Relaxed structures: P21/m ZrSe3(001) on P-3m1 CaZn2As2(0001)

4 cells of ZrSe3(001) on 5 of CaZn2As2(0001), with [010] along [1-100]; the film is strained by −4.6% and −4.8% in the plane and +3.8% along its normal. The learned potential PET-MAD placed the film on the substrate, for up to three pairs of terminations. DFT then relaxed up to 6 Å on each side of the interface, with the rest of the substrate held and the rest of the film rigid, and the same atoms of each slab alone.

The interface (40 As, 20 Ca, 72 Se, 40 Zn and 24 Zr atoms), relaxed in r2SCAN+rVV10:
196
Lattice="0 7.1596 0 -10.3339 -3.5798 0 0 0 69.12" pbc="T T F"
Zn -8.267 -2.385 7.381
Zn -6.2 1.195 7.381
Zn -2.067 1.195 7.381
Zn -4.133 4.774 7.381
Zn 0 4.774 7.381
As -6.203 -1.193 7.755
As -8.27 2.387 7.755
As -4.136 2.387 7.755
As -0.003 2.387 7.755
As -2.07 5.967 7.755
Ca -10.332 -3.575 9.694
Ca -8.265 0.005 9.694
Ca -4.131 0.005 9.694
Ca -6.198 3.585 9.694
Ca -2.064 3.585 9.694
As -8.267 -2.386 11.495
As -6.2 1.194 11.495
As -2.067 1.194 11.495
As -4.134 4.773 11.495
As 0 4.773 11.495
Zn -6.2 -1.193 12.262
Zn -8.267 2.386 12.262
Zn -4.134 2.386 12.262
Zn 0 2.386 12.262
Zn -2.067 5.966 12.262
Zn -8.267 -2.387 14.077
Zn -6.2 1.193 14.077
Zn -2.067 1.193 14.077
Zn -4.134 4.773 14.077
Zn 0 4.773 14.077
As -6.2 -1.193 14.849
As -8.267 2.386 14.849
As -4.134 2.386 14.849
As 0 2.386 14.849
As -2.067 5.966 14.849
Ca -8.267 0 16.651
Ca -4.134 0 16.651
Ca 0 0 16.651
Ca -6.2 3.58 16.651
Ca -2.067 3.58 16.651
As -8.267 -2.387 18.453
As -6.2 1.193 18.453
As -2.067 1.193 18.453
As -4.134 4.773 18.453
As 0 4.773 18.453
Zn -6.2 -1.193 19.225
Zn -8.267 2.386 19.225
Zn -4.134 2.386 19.225
Zn 0 2.386 19.225
Zn -2.067 5.966 19.225
Zn -8.267 -2.387 21.04
Zn -6.2 1.193 21.04
Zn -2.067 1.193 21.04
Zn -4.134 4.773 21.04
Zn 0 4.773 21.04
As -6.2 -1.193 21.812
As -8.267 2.386 21.812
As -4.134 2.386 21.812
As 0 2.386 21.812
As -2.067 5.966 21.812
Ca -8.267 0 23.614
Ca -4.134 0 23.614
Ca 0 0 23.614
Ca -6.2 3.58 23.614
Ca -2.067 3.58 23.614
As -8.267 -2.387 25.416
As -6.2 1.193 25.416
As -2.067 1.193 25.416
As -4.134 4.773 25.416
As 0 4.773 25.416
Zn -6.2 -1.193 26.188
Zn -8.267 2.386 26.188
Zn -4.134 2.386 26.188
Zn 0 2.386 26.188
Zn -2.067 5.966 26.188
Zn -8.267 -2.387 28.003
Zn -6.2 1.193 28.003
Zn -2.067 1.193 28.003
Zn -4.134 4.773 28.003
Zn 0 4.773 28.003
As -6.199 -1.195 28.743
As -8.27 2.386 28.745
As -4.135 2.382 28.745
As -0.006 2.385 28.743
As -2.071 5.961 28.745
Ca -8.27 -0.016 30.584
Ca -4.124 -0.008 30.619
Ca -0.024 0.001 30.6
Ca -6.183 3.581 30.6
Ca -2.083 3.572 30.618
As -8.27 -2.411 32.349
As -6.206 1.177 32.363
As -2.07 1.202 32.431
As -4.136 4.782 32.432
As -0.001 4.756 32.361
Zn -8.276 2.375 32.965
Zn -10.309 -1.196 33.056
Zn -6.24 -1.197 33.056
Zn -4.173 2.384 33.067
Zn -2.042 5.964 33.066
Se -9.582 -0.962 35.651
Se -6.943 -0.963 35.651
Se -9.568 2.625 35.735
Se -6.956 2.622 35.735
Se -4.396 2.608 35.676
Se -1.796 6.186 35.676
Se -4.393 -0.938 35.77
Se -1.798 2.639 35.77
Zr -5.684 0.83 37.329
Zr -0.514 0.84 37.319
Zr -5.676 4.419 37.318
Zr -0.506 4.41 37.327
Se -8.263 -2.74 38.384
Se -8.263 0.823 38.387
Se -3.097 0.832 38.392
Se -3.095 4.412 38.392
Se -5.682 -0.96 39.395
Se -5.675 2.626 39.39
Se -0.507 2.62 39.394
Se -0.514 6.204 39.39
Zr -8.262 -0.958 40.429
Zr -3.095 -0.958 40.429
Zr -8.262 2.621 40.429
Zr -3.095 2.621 40.429
Se -7.071 0.72 42.103
Se -1.904 0.72 42.103
Se -7.071 4.3 42.103
Se -1.904 4.3 42.103
Se -9.42 -2.637 42.156
Se -9.42 0.943 42.156
Se -4.253 0.943 42.156
Se -4.253 4.522 42.156
Se -5.707 -1.077 45.443
Se -5.707 2.503 45.443
Se -0.54 2.503 45.443
Se -0.54 6.082 45.443
Se -8.05 -0.833 45.507
Se -2.883 -0.833 45.507
Se -8.05 2.747 45.507
Se -2.883 2.747 45.507
Zr -6.854 0.838 47.183
Zr -1.687 0.838 47.183
Zr -6.854 4.418 47.183
Zr -1.687 4.418 47.183
Se -9.438 -2.748 48.201
Se -9.438 0.832 48.201
Se -4.271 0.832 48.201
Se -4.271 4.412 48.201
Se -6.856 -0.955 49.231
Se -6.856 2.625 49.231
Se -1.689 2.625 49.231
Se -1.689 6.205 49.231
Zr -9.439 -0.958 50.253
Zr -4.272 -0.958 50.253
Zr -9.439 2.621 50.253
Zr -4.272 2.621 50.253
Se -8.248 0.72 51.928
Se -3.081 0.72 51.928
Se -8.248 4.3 51.928
Se -3.081 4.3 51.928
Se -5.429 0.943 51.98
Se -0.263 0.943 51.98
Se -5.429 4.522 51.98
Se -0.263 4.522 51.98
Se -6.883 -1.077 55.267
Se -9.227 -0.833 55.331
Se -4.06 -0.833 55.331
Se -6.883 2.503 55.267
Se -1.716 2.503 55.267
Se -9.227 2.747 55.331
Se -4.06 2.747 55.331
Se -1.716 6.082 55.267
Zr -8.031 -2.741 57.007
Zr -8.031 0.838 57.007
Zr -2.864 0.838 57.007
Zr -2.864 4.418 57.007
Se -5.448 0.835 58.035
Se -0.281 0.835 58.035
Se -5.448 4.414 58.035
Se -0.281 4.414 58.035
Se -8.032 -0.953 59.043
Se -2.865 -0.953 59.043
Se -8.032 2.627 59.043
Se -2.865 2.627 59.043
Zr -5.448 -0.954 60.09
Zr -5.448 2.626 60.09
Zr -0.281 2.626 60.09
Zr -0.281 6.206 60.09
Se -9.427 -2.735 61.754
Se -9.427 0.845 61.754
Se -6.629 0.825 61.767
Se -4.26 0.845 61.754
Se -1.462 0.825 61.767
Se -6.629 4.405 61.767
Se -4.26 4.425 61.754
Se -1.462 4.405 61.767

The strained slab of P21/m ZrSe3(001) alone (72 Se and 24 Zr atoms), relaxed in r2SCAN+rVV10:
96
Lattice="0 7.1596 0 -10.3339 -3.5798 0 0 0 40.32" pbc="T T F"
Se -9.667 -0.974 7.122
Se -6.853 -0.965 7.117
Se -4.5 -0.974 7.122
Se -9.668 2.605 7.122
Se -6.853 2.615 7.117
Se -4.5 2.606 7.123
Se -1.685 2.615 7.116
Se -1.685 6.194 7.117
Zr -5.678 0.82 8.801
Zr -0.511 0.82 8.8
Zr -5.678 4.4 8.801
Zr -0.511 4.399 8.8
Se -8.262 -2.759 9.825
Se -8.262 0.82 9.825
Se -3.095 0.821 9.825
Se -3.095 4.4 9.825
Se -5.678 -0.969 10.85
Se -5.678 2.611 10.85
Se -0.511 2.61 10.849
Se -0.511 6.19 10.849
Zr -8.262 -0.97 11.87
Zr -3.095 -0.97 11.87
Zr -8.262 2.61 11.87
Zr -3.095 2.61 11.87
Se -7.071 0.709 13.544
Se -1.904 0.709 13.544
Se -7.071 4.289 13.544
Se -1.904 4.289 13.544
Se -9.419 -2.648 13.597
Se -9.419 0.931 13.597
Se -4.252 0.931 13.597
Se -4.252 4.511 13.597
Se -5.706 -1.089 16.884
Se -8.049 -0.845 16.948
Se -2.882 -0.845 16.948
Se -5.706 2.491 16.884
Se -0.539 2.491 16.884
Se -8.049 2.735 16.948
Se -2.882 2.735 16.948
Se -0.539 6.071 16.884
Zr -6.854 0.827 18.624
Zr -1.687 0.827 18.624
Zr -6.854 4.407 18.624
Zr -1.687 4.407 18.624
Se -9.438 -2.759 19.642
Se -9.438 0.82 19.642
Se -4.271 0.821 19.642
Se -4.271 4.4 19.642
Se -6.856 -0.966 20.672
Se -6.856 2.614 20.672
Se -1.689 2.614 20.672
Se -1.689 6.193 20.672
Zr -9.439 -0.97 21.694
Zr -4.272 -0.97 21.694
Zr -9.439 2.61 21.694
Zr -4.272 2.61 21.694
Se -8.248 0.709 23.369
Se -3.08 0.709 23.369
Se -5.429 0.931 23.421
Se -0.262 0.931 23.421
Se -8.248 4.289 23.369
Se -3.08 4.289 23.369
Se -5.429 4.511 23.421
Se -0.262 4.511 23.421
Se -6.883 -1.089 26.708
Se -6.883 2.491 26.708
Se -1.716 2.491 26.708
Se -1.716 6.071 26.708
Se -9.226 -0.845 26.773
Se -4.059 -0.845 26.773
Se -9.226 2.735 26.773
Se -4.059 2.735 26.773
Zr -8.03 -2.753 28.448
Zr -8.03 0.827 28.448
Zr -2.863 0.827 28.448
Zr -2.863 4.407 28.448
Se -5.447 0.823 29.477
Se -0.28 0.823 29.477
Se -5.447 4.403 29.477
Se -0.28 4.403 29.477
Se -8.032 -0.964 30.484
Se -2.865 -0.964 30.484
Se -8.032 2.615 30.484
Se -2.865 2.615 30.484
Zr -5.447 -0.966 31.531
Zr -5.447 2.614 31.531
Zr -0.28 2.614 31.531
Zr -0.28 6.194 31.531
Se -9.427 -2.747 33.195
Se -9.427 0.833 33.195
Se -6.628 0.813 33.208
Se -4.26 0.833 33.195
Se -1.462 0.813 33.208
Se -6.628 4.393 33.208
Se -4.26 4.413 33.195
Se -1.462 4.393 33.208
